Relaxed point defects in CuGaO2 (R-3m)

Each is one defect in a periodic cell, named by the atoms that it adds and removes. Nearby atoms may have rearranged, and its site needn't be the most stable one. Unless it was free, the lattice is the bulk crystal's, which may come from another functional.

O in place of one Ga atom (Cu20Ga19O41, charge -3), loosely relaxed in r2SCAN+rVV10:
80
Lattice="0 10.2329 0 7.385 4.2637 -5.7094 -7.385 4.2637 -5.7094" pbc="T T T"
Cu -0.003 13.591 -11.348
O -0.004 8.545 -9.604
O -1.477 11.104 -9.564
O 1.469 11.109 -9.567
O -1.477 16.185 -9.557
O 1.472 16.183 -9.563
O -0.004 13.646 -9.51
Ga -1.485 7.682 -8.599
Ga 1.481 7.682 -8.616
Ga -0.004 10.245 -8.584
Ga 2.965 10.258 -8.562
Ga -2.971 10.258 -8.547
Ga -1.497 12.8 -8.512
Ga 1.487 12.801 -8.513
Ga -2.972 15.335 -8.545
Ga -0.003 15.349 -8.528
Ga 2.966 15.338 -8.546
O -0.003 6.85 -7.632
O -1.471 9.394 -7.587
O 1.474 9.4 -7.604
O -2.916 6.827 -7.532
O 2.915 6.83 -7.544
O -4.394 9.347 -7.516
O 4.387 9.347 -7.52
O -2.948 11.944 -7.539
O -0.002 11.935 -7.537
O 2.942 11.944 -7.539
O -4.406 14.507 -7.513
O -1.47 14.515 -7.499
O 1.466 14.517 -7.5
O 4.4 14.512 -7.511
Cu 0.11 7.415 -5.909
Cu 1.585 9.511 -5.756
Cu -1.518 4.227 -5.651
Cu 1.517 4.232 -5.651
Cu -4.398 4.265 -5.692
Cu 4.396 4.274 -5.686
Cu -5.912 6.84 -5.697
Cu -2.942 6.831 -5.689
Cu 2.913 6.828 -5.695
Cu 5.898 6.828 -5.697
Cu -4.413 9.379 -5.666
Cu 4.407 9.377 -5.668
Cu -1.559 9.452 -5.736
Cu -5.864 11.889 -5.699
Cu -2.974 11.94 -5.688
Cu 0.001 11.942 -5.693
Cu 2.972 11.942 -5.682
Cu 5.864 11.896 -5.693
O 0.223 7.774 -4.169
O -1.749 9.558 -3.955
O 1.771 9.623 -3.976
O -4.432 4.275 -3.858
O -0.024 6.312 -3.916
O -2.959 6.805 -3.853
O 2.954 6.796 -3.855
O -0.006 11.974 -3.864
O -1.508 4.23 -3.807
O 1.506 4.223 -3.807
O 4.434 4.28 -3.849
O -4.483 9.375 -3.821
O 4.474 9.372 -3.823
O -2.997 11.977 -3.838
O 3.004 11.995 -3.831
Ga 2.82 8.533 -2.864
Ga -2.961 3.394 -2.823
Ga -0.005 3.391 -2.828
Ga 2.963 3.4 -2.818
Ga 1.473 5.977 -2.751
Ga -2.85 8.535 -2.842
Ga -1.438 11.019 -2.84
Ga 1.438 11.043 -2.827
Ga -1.487 5.988 -2.731
O -1.501 2.55 -1.825
O 1.497 2.558 -1.822
O -0.005 5.043 -1.755
O -1.599 7.592 -1.779
O 1.597 7.577 -1.784
O 0.002 10.369 -1.809
Cu -0.003 0.061 -0.024

O in place of one Ga atom (Cu20Ga19O41, charge -5), loosely relaxed in r2SCAN+rVV10:
80
Lattice="0 10.2329 0 7.385 4.2637 -5.7094 -7.385 4.2637 -5.7094" pbc="T T T"
O -0.007 15.356 -11.078
O -0.005 8.535 -9.577
O -1.494 11.059 -9.592
O 1.48 11.06 -9.592
O -0.007 13.401 -9.576
O -1.689 16.332 -9.566
O 1.683 16.332 -9.569
Ga -0.004 15.358 -9.134
Ga -0.006 10.24 -8.607
Ga -2.988 10.255 -8.578
Ga 2.977 10.255 -8.58
Ga -2.99 15.366 -8.553
Ga -1.499 7.69 -8.538
Ga 1.49 7.69 -8.539
Ga -1.493 12.792 -8.548
Ga 1.48 12.792 -8.549
Ga 2.981 15.367 -8.549
O -0.003 6.805 -7.653
O -1.447 14.533 -7.654
O 1.435 14.535 -7.657
O -4.451 9.386 -7.591
O -1.482 9.398 -7.575
O 1.473 9.398 -7.577
O 4.44 9.382 -7.591
O -2.926 11.948 -7.58
O 2.914 11.949 -7.585
O -4.415 14.525 -7.555
O 4.409 14.525 -7.555
O -3.004 6.869 -7.537
O 2.993 6.87 -7.536
O -0.006 11.893 -7.543
Cu -0.009 6.682 -5.808
Cu -1.433 14.55 -5.798
Cu 1.421 14.553 -5.8
Cu -3.025 6.833 -5.725
Cu 3.026 6.847 -5.723
Cu -5.987 6.898 -5.745
Cu 5.971 6.895 -5.745
Cu -4.465 9.412 -5.735
Cu 4.46 9.405 -5.737
Cu -1.532 9.464 -5.74
Cu 1.531 9.471 -5.742
Cu -0.006 11.901 -5.721
Cu -5.688 12.01 -5.747
Cu -3.04 11.962 -5.719
Cu 3.032 11.966 -5.723
Cu 5.671 12.014 -5.746
Cu -4.458 14.41 -5.713
Cu 4.453 14.431 -5.713
O -0.008 6.668 -4.005
O -1.623 9.502 -3.958
O 1.615 9.507 -3.961
O -4.431 4.296 -3.864
O -1.505 4.278 -3.942
O 1.495 4.279 -3.944
O 4.421 4.298 -3.861
O -2.993 6.821 -3.915
O 2.98 6.823 -3.912
O -4.457 9.387 -3.88
O 4.444 9.386 -3.881
O -2.93 11.969 -3.859
O -0.005 11.976 -3.904
O 2.922 11.972 -3.862
Ga -2.927 3.434 -2.895
Ga -0.004 3.438 -2.938
Ga 2.916 3.436 -2.895
Ga -1.423 6.086 -2.885
Ga 1.413 6.088 -2.888
Ga -2.879 8.558 -2.917
Ga 2.868 8.559 -2.914
Ga -1.428 11.031 -2.866
Ga 1.422 11.035 -2.866
O -1.477 2.595 -1.892
O 1.469 2.598 -1.892
O -0.003 5.076 -1.926
O -1.681 7.634 -1.855
O 1.661 7.64 -1.857
O -0.001 10.424 -1.792
Cu -0.006 4.906 -0.055
Cu -0.003 0.075 -0.002

O in place of one Ga atom (Cu20Ga19O41, charge -2, atomic moments summing to 1 μB), relaxed in r2SCAN+rVV10:
80
Lattice="0 10.2329 0 7.385 4.2637 -5.7094 -7.385 4.2637 -5.7094" pbc="T T T"
O 0.008 8.575 -9.578
O -1.47 11.08 -9.614
O 1.465 11.078 -9.613
O -0.004 13.642 -9.61
O -1.545 16.151 -9.57
O 1.522 16.175 -9.571
Ga -1.482 7.672 -8.615
Ga 1.478 7.673 -8.593
Ga -2.973 10.243 -8.584
Ga -0.003 10.242 -8.571
Ga 2.968 10.24 -8.585
Ga -1.49 12.791 -8.598
Ga 1.482 12.791 -8.599
Ga -2.988 15.33 -8.556
Ga -0.004 15.35 -8.604
Ga 2.979 15.329 -8.575
O -2.946 6.83 -7.584
O -0.011 6.824 -7.61
O 2.943 6.82 -7.579
O 4.404 9.341 -7.585
O -4.414 9.355 -7.589
O -1.483 9.378 -7.591
O 1.48 9.383 -7.585
O -2.916 11.943 -7.588
O -0.003 11.945 -7.596
O 2.907 11.941 -7.586
O -4.417 14.501 -7.558
O -1.465 14.491 -7.571
O 1.46 14.494 -7.577
O 4.412 14.496 -7.564
Cu -0.014 6.758 -5.755
Cu -0.01 11.977 -5.755
O 7.296 12.741 -5.75
Cu -4.393 4.284 -5.73
Cu 4.377 4.291 -5.737
Cu -5.919 6.79 -5.75
Cu -2.963 6.819 -5.749
Cu 2.97 6.82 -5.747
Cu 5.917 6.806 -5.75
Cu -4.427 9.39 -5.742
Cu -1.54 9.396 -5.746
Cu 1.548 9.413 -5.748
Cu 4.404 9.386 -5.739
Cu 5.713 11.823 -5.723
Cu -5.806 11.898 -5.733
Cu -2.961 11.927 -5.739
Cu 2.958 11.924 -5.738
Cu -1.455 14.486 -5.726
Cu 1.449 14.495 -5.729
O -0.009 6.658 -3.962
O -1.627 9.456 -3.956
O 1.63 9.468 -3.963
O -1.497 4.248 -3.885
O -4.449 4.258 -3.895
O 1.49 4.253 -3.889
O 4.443 4.263 -3.903
O -2.993 6.799 -3.924
O 2.986 6.802 -3.923
O -4.462 9.372 -3.894
O 4.451 9.373 -3.891
O -2.969 11.95 -3.891
O -0.004 11.975 -3.93
O 2.967 11.958 -3.892
Ga -2.948 3.403 -2.883
Ga -0.001 3.404 -2.879
Ga 2.945 3.414 -2.883
Ga -1.435 6.021 -2.905
Ga 1.427 6.035 -2.905
Ga -2.876 8.521 -2.906
Ga 2.868 8.525 -2.904
Ga -1.433 11.011 -2.905
Ga 1.436 11.021 -2.912
O -1.497 2.566 -1.879
O 1.5 2.571 -1.88
O -0.001 5.086 -1.855
O -1.744 7.51 -1.801
O 1.713 7.541 -1.812
O 0.011 10.494 -1.817
Cu 0.032 0.105 -0.031
Cu 0 5.05 -0.03

O in place of one Ga atom (Cu20Ga19O41, charge -4, atomic moments summing to 1 μB), loosely relaxed in r2SCAN+rVV10:
80
Lattice="0 10.2329 0 7.385 4.2637 -5.7094 -7.385 4.2637 -5.7094" pbc="T T T"
O 0.015 15.478 -11.11
O -0.005 8.533 -9.582
O -1.492 11.071 -9.591
O 1.475 11.073 -9.594
O -0.013 13.465 -9.587
O -1.688 16.303 -9.577
O 1.686 16.315 -9.575
Ga -0.001 15.379 -9.058
Ga -1.501 7.687 -8.552
Ga -0.007 10.242 -8.606
Ga -2.985 10.255 -8.574
Ga 2.973 10.257 -8.575
Ga -1.492 12.798 -8.554
Ga 1.478 12.798 -8.562
Ga 1.492 7.691 -8.547
Ga -2.999 15.356 -8.549
Ga 2.99 15.356 -8.546
O -0.004 6.788 -7.67
O 1.436 14.538 -7.653
O -4.442 9.378 -7.589
O -1.48 9.392 -7.579
O 1.469 9.396 -7.579
O 4.431 9.378 -7.59
O -2.924 11.95 -7.57
O -0.004 11.908 -7.553
O 2.915 11.953 -7.577
O -1.448 14.536 -7.648
O -2.996 6.862 -7.547
O 2.987 6.862 -7.54
O -4.424 14.518 -7.546
O 4.417 14.515 -7.548
Cu -0.007 6.68 -5.815
Cu -1.433 14.552 -5.793
Cu 1.417 14.555 -5.795
Cu -3.022 6.837 -5.729
Cu -5.975 6.891 -5.746
Cu 3.012 6.851 -5.724
Cu 5.96 6.894 -5.744
Cu -4.432 9.377 -5.736
Cu -1.527 9.448 -5.74
Cu 4.43 9.378 -5.736
Cu 1.52 9.455 -5.74
Cu -2.981 11.946 -5.716
Cu -0.002 11.91 -5.727
Cu 2.981 11.947 -5.721
Cu -5.668 11.992 -5.736
Cu 5.667 11.963 -5.741
Cu -4.442 14.477 -5.712
Cu 4.44 14.482 -5.714
O -0.006 6.671 -4.008
O -1.628 9.496 -3.958
O 1.613 9.498 -3.958
O -4.435 4.294 -3.871
O -1.507 4.275 -3.938
O 1.493 4.277 -3.94
O 4.425 4.292 -3.872
O -2.996 6.82 -3.915
O 2.983 6.821 -3.909
O -4.454 9.384 -3.882
O 4.438 9.382 -3.88
O -2.935 11.966 -3.864
O -0.006 11.975 -3.909
O 2.923 11.966 -3.867
Ga -2.929 3.43 -2.891
Ga -0.005 3.434 -2.931
Ga 2.916 3.432 -2.896
Ga -1.425 6.074 -2.9
Ga 1.413 6.08 -2.894
Ga -2.876 8.549 -2.915
Ga 2.864 8.552 -2.915
Ga -1.423 11.026 -2.868
Ga 1.415 11.029 -2.869
O -1.479 2.588 -1.89
O 1.471 2.593 -1.89
O -0.006 5.08 -1.922
O -1.682 7.611 -1.844
O 1.671 7.622 -1.84
O -0.002 10.416 -1.79
Cu -0.028 4.966 -0.056
Cu -0.002 0.11 -0.002

Cu in place of one O atom (Cu21Ga20O39, charge +1), relaxed in r2SCAN+rVV10:
80
Lattice="0 10.2329 0 7.385 4.2637 -5.7094 -7.385 4.2637 -5.7094" pbc="T T T"
Cu 0.002 13.649 -11.409
Cu 0.197 17.694 -10.378
O -1.531 11.121 -9.599
O 1.517 11.104 -9.597
O -0.003 13.64 -9.564
O -1.475 16.169 -9.559
O 1.461 16.166 -9.568
Ga -0.004 10.214 -8.714
Ga -2.963 10.237 -8.554
Ga 2.967 10.246 -8.557
Ga 1.475 12.785 -8.55
Ga -1.514 7.666 -8.534
Ga -1.482 12.788 -8.548
Ga -2.983 15.332 -8.526
Ga -0.006 15.31 -8.518
Ga 2.978 15.326 -8.533
Ga 1.542 7.682 -8.407
O -1.43 9.374 -7.611
O 1.439 9.404 -7.575
O -0.002 11.901 -7.592
O 4.455 14.496 -7.55
O -2.958 6.818 -7.543
O -0.001 6.825 -7.542
O 2.981 6.801 -7.524
O -4.424 9.377 -7.545
O 4.427 9.383 -7.54
O -2.957 11.937 -7.542
O 2.959 11.942 -7.547
O -4.457 14.494 -7.531
O -1.486 14.491 -7.534
O 1.485 14.495 -7.54
Cu -4.507 4.254 -5.682
Cu -1.472 4.274 -5.695
Cu 1.477 4.271 -5.698
Cu 4.482 4.275 -5.704
Cu 7.237 5.06 -5.75
Cu -2.943 6.83 -5.698
Cu -0.018 6.837 -5.685
Cu 2.965 6.807 -5.683
Cu -5.835 6.885 -5.725
Cu 5.779 6.97 -5.727
Cu -4.417 9.376 -5.701
Cu -1.407 9.371 -5.74
Cu 1.424 9.419 -5.711
Cu 4.406 9.394 -5.696
Cu -5.767 11.764 -5.718
Cu -2.964 11.94 -5.702
Cu -0.003 11.917 -5.741
Cu 2.958 11.927 -5.704
Cu 5.845 11.879 -5.7
O -1.477 4.28 -3.858
O 1.477 4.276 -3.861
O 4.427 4.261 -3.858
O -2.946 6.825 -3.857
O 2.951 6.822 -3.852
O -4.431 9.38 -3.855
O -1.474 9.376 -3.883
O 1.467 9.38 -3.859
O 4.421 9.387 -3.85
O -2.968 11.941 -3.859
O 2.957 11.936 -3.859
O -0.003 11.962 -3.891
O -4.434 4.26 -3.832
O -0.003 6.839 -3.842
Ga -2.94 3.42 -2.867
Ga 0.002 3.423 -2.865
Ga 2.945 3.414 -2.863
Ga 1.474 5.974 -2.854
Ga -2.943 8.531 -2.858
Ga 2.944 8.53 -2.851
Ga -1.469 11.088 -2.888
Ga 1.465 11.089 -2.864
Ga -1.471 5.979 -2.844
Ga -0.002 8.552 -2.813
O -1.48 2.579 -1.854
O 1.477 2.572 -1.852
O 0.002 5.12 -1.833
O -1.48 7.682 -1.827
O 1.487 7.668 -1.836
O -0.012 10.284 -1.849

Cu in place of one O atom (Cu21Ga20O39, charge -1), loosely relaxed in r2SCAN+rVV10:
80
Lattice="0 10.2329 0 7.385 4.2637 -5.7094 -7.385 4.2637 -5.7094" pbc="T T T"
Cu 0.009 13.599 -11.384
Cu -0.031 8.063 -10.271
O -1.549 11.104 -9.592
O 1.562 11.134 -9.577
O 0.002 13.619 -9.547
O -1.482 16.112 -9.535
O 1.474 16.139 -9.529
Ga 0.003 10.118 -8.831
Ga 2.954 10.217 -8.551
Ga -2.957 10.22 -8.545
Ga -1.475 12.753 -8.543
Ga 1.473 12.756 -8.524
Ga -2.964 15.316 -8.523
Ga -0.003 15.301 -8.525
Ga 2.962 15.32 -8.523
Ga 1.437 7.647 -8.448
Ga -1.431 7.658 -8.436
O -1.473 9.415 -7.557
O 1.455 9.4 -7.572
O -0.005 11.859 -7.616
O -4.473 14.502 -7.57
O 4.467 14.498 -7.55
O -2.951 6.807 -7.529
O 2.957 6.799 -7.527
O -4.428 9.366 -7.52
O 4.427 9.363 -7.528
O -2.97 11.928 -7.536
O 2.978 11.924 -7.529
O -1.487 14.449 -7.521
O 1.489 14.453 -7.522
O 0.01 6.688 -7.409
Cu -0.012 11.905 -5.785
Cu -4.78 4.289 -5.691
Cu -1.465 4.264 -5.684
Cu 1.474 4.273 -5.683
Cu 4.619 4.274 -5.686
Cu -2.952 6.815 -5.678
Cu 2.968 6.802 -5.677
Cu 5.786 6.868 -5.736
Cu -5.69 7.005 -5.728
Cu 4.42 9.324 -5.685
Cu -4.404 9.359 -5.675
Cu -1.485 9.41 -5.732
Cu 1.466 9.394 -5.745
Cu -2.988 11.93 -5.706
Cu 2.991 11.93 -5.705
Cu -5.961 12.044 -5.661
Cu 5.956 12.007 -5.658
Cu 0.01 6.682 -5.602
O -0.003 11.997 -3.951
O -1.519 9.333 -3.906
O 1.505 9.33 -3.918
O -2.982 11.932 -3.871
O 2.982 11.939 -3.875
O -4.444 4.246 -3.829
O -1.487 4.288 -3.845
O 1.479 4.294 -3.843
O 4.422 4.26 -3.841
O -2.937 6.805 -3.829
O -0.003 6.805 -3.783
O 2.935 6.806 -3.829
O -4.43 9.366 -3.831
O 4.429 9.358 -3.844
Ga -1.486 11.078 -2.952
Ga 1.482 11.074 -2.978
Ga -2.973 3.408 -2.871
Ga -0.002 3.423 -2.877
Ga 2.967 3.411 -2.873
Ga -0.003 8.532 -2.864
Ga -1.482 5.971 -2.788
Ga 1.48 5.974 -2.785
Ga -2.953 8.519 -2.833
Ga 2.95 8.522 -2.839
O -0.008 10.258 -2.074
O -1.484 2.556 -1.888
O 1.481 2.563 -1.89
O -0.002 5.098 -1.803
O -1.472 7.694 -1.804
O 1.47 7.699 -1.81
Cu 0.181 0.998 -0.408

Cu in place of one Ga atom (Cu21Ga19O40, charge -2), loosely relaxed in r2SCAN+rVV10:
80
Lattice="0 10.2329 0 7.385 4.2637 -5.7094 -7.385 4.2637 -5.7094" pbc="T T T"
Cu 0.006 8.625 -11.409
Cu -0.001 13.636 -11.416
O -0.001 8.523 -9.566
O -1.468 11.08 -9.574
O 1.468 11.08 -9.577
O 0.002 13.641 -9.57
O -1.473 16.198 -9.564
O 1.474 16.199 -9.573
Ga -1.476 7.673 -8.564
Ga 1.479 7.673 -8.566
Ga -2.955 10.236 -8.561
Ga 0.002 10.229 -8.563
Ga 2.958 10.235 -8.565
Ga -1.478 12.79 -8.564
Ga 1.481 12.789 -8.566
Ga -2.955 15.344 -8.564
Ga 0.003 15.348 -8.567
Ga 2.96 15.341 -8.57
O -2.94 6.824 -7.556
O 0.004 6.822 -7.564
O 2.944 6.817 -7.558
O -4.413 9.367 -7.561
O -1.47 9.38 -7.557
O 1.477 9.38 -7.565
O 4.413 9.359 -7.563
O -2.928 11.937 -7.558
O 0.001 11.937 -7.561
O 2.927 11.939 -7.563
O -1.464 14.498 -7.553
O 1.473 14.499 -7.556
O -4.404 14.506 -7.543
O 4.41 14.504 -7.544
Cu -4.421 4.265 -5.707
Cu -1.469 4.266 -5.703
Cu 1.472 4.268 -5.707
Cu 4.424 4.266 -5.706
Cu -0.003 6.724 -5.721
Cu -5.913 6.811 -5.717
Cu -2.96 6.816 -5.713
Cu 2.964 6.815 -5.715
Cu 5.917 6.81 -5.714
Cu -4.424 9.38 -5.713
Cu -1.525 9.407 -5.71
Cu 1.568 9.438 -5.722
Cu 4.425 9.386 -5.711
Cu -5.855 11.905 -5.71
Cu -2.957 11.935 -5.709
Cu 0.004 11.944 -5.715
Cu 2.963 11.93 -5.71
Cu 5.819 11.874 -5.698
O -1.491 4.243 -3.859
O 1.493 4.247 -3.862
O -4.441 4.258 -3.864
O 4.444 4.264 -3.863
O -0.004 6.667 -3.913
O -2.977 6.809 -3.877
O 2.979 6.81 -3.877
O -4.454 9.377 -3.864
O -1.597 9.445 -3.897
O 4.461 9.376 -3.858
O 1.607 9.458 -3.911
O -2.967 11.948 -3.86
O -0.001 11.957 -3.879
O 2.975 11.956 -3.858
Ga -2.951 3.407 -2.855
Ga 0.002 3.408 -2.856
Ga 2.954 3.411 -2.856
Ga -1.463 5.987 -2.855
Ga 1.461 5.99 -2.863
Ga -2.923 8.522 -2.85
Cu 0.002 8.525 -2.854
Ga 2.926 8.53 -2.86
Ga 1.466 11.064 -2.856
Ga -1.457 11.06 -2.85
O 1.495 2.573 -1.852
O -1.489 2.57 -1.85
O 0.004 5.092 -1.833
O -1.605 7.592 -1.799
O 1.601 7.604 -1.814
O 0.007 10.383 -1.799

Cu in place of one Ga atom (Cu21Ga19O40, charge -1, atomic moments summing to 1 μB), loosely relaxed in r2SCAN+rVV10:
80
Lattice="0 10.2329 0 7.385 4.2637 -5.7094 -7.385 4.2637 -5.7094" pbc="T T T"
Cu 0.004 8.588 -11.412
O -0.001 8.526 -9.567
O -1.472 11.081 -9.571
O 1.469 11.08 -9.576
O 0.003 13.64 -9.574
O -1.473 16.202 -9.567
O 1.48 16.197 -9.587
Ga -1.477 7.676 -8.562
Ga 1.48 7.67 -8.568
Ga -2.955 10.236 -8.562
Ga -0.001 10.23 -8.558
Ga 2.955 10.23 -8.567
Ga -1.478 12.791 -8.563
Ga 1.481 12.788 -8.567
Ga -2.951 15.349 -8.563
Ga 0.005 15.347 -8.573
Ga 2.959 15.342 -8.569
O -2.945 6.827 -7.554
O 0.004 6.819 -7.564
O 2.949 6.815 -7.559
O -4.427 9.382 -7.558
O 1.477 9.377 -7.563
O 4.417 9.36 -7.56
O -2.949 11.941 -7.558
O 0 11.938 -7.557
O 2.933 11.933 -7.557
O -1.465 14.499 -7.554
O 1.476 14.497 -7.559
O -1.476 9.382 -7.543
O -4.408 14.504 -7.546
O 4.422 14.499 -7.549
Cu -4.422 4.263 -5.709
Cu -1.467 4.265 -5.707
Cu 1.476 4.266 -5.712
Cu 4.426 4.266 -5.707
Cu -5.914 6.814 -5.714
Cu -2.959 6.818 -5.712
Cu -0.001 6.758 -5.719
Cu 2.962 6.815 -5.713
Cu 5.914 6.813 -5.709
Cu -4.422 9.382 -5.711
Cu -1.495 9.389 -5.69
Cu 1.536 9.413 -5.72
Cu 4.427 9.382 -5.712
Cu -5.886 11.924 -5.731
Cu -2.959 11.932 -5.71
Cu 0.003 11.943 -5.712
Cu 2.961 11.932 -5.709
Cu 5.852 11.899 -5.7
O -1.486 4.246 -3.863
O -4.436 4.255 -3.866
O 1.486 4.251 -3.867
O 4.439 4.266 -3.862
O -0.011 6.713 -3.9
O -2.973 6.811 -3.874
O 2.967 6.816 -3.871
O -4.433 9.373 -3.863
O -1.503 9.39 -3.854
O 1.578 9.447 -3.904
O 4.455 9.381 -3.863
O -2.954 11.932 -3.863
O 0 11.95 -3.873
O 2.971 11.954 -3.861
Ga -2.95 3.403 -2.856
Ga 0.002 3.408 -2.856
Ga 2.954 3.415 -2.855
Ga -1.472 5.975 -2.855
Ga 1.46 5.98 -2.871
Cu 0.002 8.525 -2.855
Ga 2.936 8.538 -2.871
Ga 1.476 11.076 -2.856
Ga -2.933 8.514 -2.84
Ga -1.456 11.07 -2.84
O 1.506 7.66 -1.857
O -1.482 2.566 -1.845
O 1.49 2.57 -1.848
O 0.004 5.099 -1.839
O -1.575 7.603 -1.807
O 0.014 10.336 -1.812
Cu 0 5.108 0

Ga in place of one O atom (Cu20Ga21O39, charge +1), loosely relaxed in r2SCAN+rVV10:
80
Lattice="0 10.2329 0 7.385 4.2637 -5.7094 -7.385 4.2637 -5.7094" pbc="T T T"
Cu -0.001 13.65 -11.41
Cu 0.054 9.083 -10.262
O 0.001 13.656 -9.568
O -1.509 16.173 -9.569
O 1.496 16.194 -9.581
O -1.477 11.114 -9.538
O 1.495 11.125 -9.534
Ga -1.446 7.713 -8.605
Ga 1.449 7.723 -8.6
Ga -2.96 10.251 -8.566
Ga 2.976 10.257 -8.555
Ga -1.48 12.824 -8.551
Ga 1.489 12.834 -8.553
Ga 0 15.363 -8.573
Ga -2.957 15.368 -8.511
Ga 2.959 15.376 -8.531
Ga 0.009 10.293 -8.316
O 0 6.84 -7.587
O 2.933 6.856 -7.555
O -2.928 6.856 -7.548
O -4.429 9.393 -7.542
O -1.518 9.398 -7.519
O 1.539 9.408 -7.503
O 4.449 9.388 -7.536
O -2.95 11.95 -7.536
O 0.008 12.011 -7.504
O 2.963 11.962 -7.536
O -4.443 14.502 -7.529
O -1.468 14.513 -7.531
O 1.479 14.525 -7.538
O 4.45 14.505 -7.541
Cu -0.013 6.76 -5.75
Cu -4.436 4.296 -5.69
Cu -1.446 4.265 -5.687
Cu 1.456 4.266 -5.689
Cu 4.474 4.289 -5.699
Cu -5.937 6.808 -5.663
Cu 2.938 6.845 -5.711
Cu 5.947 6.801 -5.669
Cu -2.911 6.85 -5.705
Cu -4.413 9.422 -5.698
Cu -1.605 9.359 -5.708
Cu 1.62 9.389 -5.696
Cu 4.411 9.369 -5.69
Cu 5.653 11.651 -5.71
Cu -5.805 11.835 -5.726
Cu -2.958 11.943 -5.693
Cu 2.953 11.943 -5.688
Cu 0.009 12.034 -5.668
O -4.412 4.294 -3.856
O 4.423 4.282 -3.862
O -2.944 6.828 -3.858
O 0.001 6.78 -3.905
O 2.954 6.828 -3.865
O -4.427 9.409 -3.852
O -1.52 9.369 -3.894
O 1.538 9.38 -3.885
O -1.472 4.249 -3.841
O 1.481 4.249 -3.839
O 4.432 9.398 -3.843
O -2.951 11.949 -3.848
O 2.952 11.947 -3.84
O 0.007 11.954 -3.841
Ga 0.016 8.507 -3.078
Ga -1.474 5.955 -2.862
Ga 1.485 5.957 -2.859
Ga -2.962 8.537 -2.85
Ga -1.479 11.091 -2.873
Ga 1.484 11.087 -2.851
Ga -2.953 3.413 -2.829
Ga 0.004 3.407 -2.817
Ga 2.961 3.412 -2.823
Ga 2.971 8.53 -2.834
O -0.007 10.162 -1.982
O -1.465 7.676 -1.866
O 1.467 7.672 -1.876
O -1.471 2.544 -1.809
O 1.477 2.545 -1.801
O 0.004 5.127 -1.833
Ga -0.235 9.185 -0.365

Ga in place of one O atom (Cu20Ga21O39, charge +3), loosely relaxed in r2SCAN+rVV10:
80
Lattice="0 10.2329 0 7.385 4.2637 -5.7094 -7.385 4.2637 -5.7094" pbc="T T T"
Cu 0 13.631 -11.399
Ga 0.292 17.931 -11.192
O 1.458 11.079 -9.552
O -0.001 13.643 -9.557
O -1.479 16.209 -9.559
O 1.513 16.175 -9.556
O -1.483 11.121 -9.531
Ga -2.954 10.232 -8.553
Ga 2.954 10.231 -8.56
Ga 0.007 15.331 -8.556
Ga -1.579 7.608 -8.461
Ga 1.587 7.61 -8.45
Ga -0.001 10.374 -8.467
Ga -1.49 12.83 -8.507
Ga 1.492 12.816 -8.538
Ga -2.981 15.326 -8.53
Ga 2.994 15.312 -8.517
O 0.007 6.876 -7.612
O -1.4 9.344 -7.621
O 1.412 9.347 -7.605
O -3.001 6.792 -7.51
O 3.01 6.79 -7.507
O -4.406 9.362 -7.539
O 4.411 9.373 -7.537
O -2.951 11.931 -7.526
O 2.948 11.925 -7.538
O 0.009 12.005 -7.495
O -4.447 14.47 -7.526
O -1.476 14.532 -7.529
O 1.487 14.518 -7.532
O 4.476 14.472 -7.534
Cu 6.943 5.492 -5.993
Cu -1.456 4.272 -5.683
Cu 1.455 4.259 -5.689
Cu 4.5 4.264 -5.69
Cu -2.96 6.811 -5.674
Cu 0.004 6.843 -5.729
Cu 2.957 6.811 -5.671
Cu -5.839 6.879 -5.681
Cu -1.397 9.332 -5.738
Cu -4.398 9.365 -5.695
Cu 1.427 9.356 -5.722
Cu 4.353 9.44 -5.693
Cu -5.735 11.721 -5.704
Cu -2.948 11.93 -5.689
Cu 2.937 11.911 -5.695
Cu 5.861 11.889 -5.698
Cu 0.008 11.964 -5.653
Cu -4.424 14.461 -5.689
Cu 5.604 7.249 -5.645
O 0.002 6.792 -3.874
O -4.419 9.368 -3.85
O -1.47 9.35 -3.881
O 1.473 9.36 -3.863
O -4.455 4.24 -3.845
O -1.474 4.244 -3.84
O 1.475 4.242 -3.846
O 4.471 4.246 -3.848
O -2.955 6.803 -3.843
O 2.957 6.806 -3.841
O 4.423 9.386 -3.849
O -2.955 11.931 -3.847
O -0.004 11.916 -3.811
O 2.955 11.926 -3.85
Ga -2.93 3.403 -2.851
Ga 2.933 3.4 -2.852
Ga 1.477 5.944 -2.852
Ga 0.002 8.486 -2.896
Ga -1.487 11.051 -2.904
Ga 0.004 3.401 -2.822
Ga -1.471 5.951 -2.842
Ga -2.944 8.503 -2.841
Ga 2.95 8.51 -2.843
Ga 1.486 11.062 -2.849
O 1.478 2.538 -1.809
O -1.474 2.556 -1.784
O 0.004 5.107 -1.819
O 1.484 7.642 -1.828
O -1.465 7.659 -1.827
O 0.023 10.179 -1.787
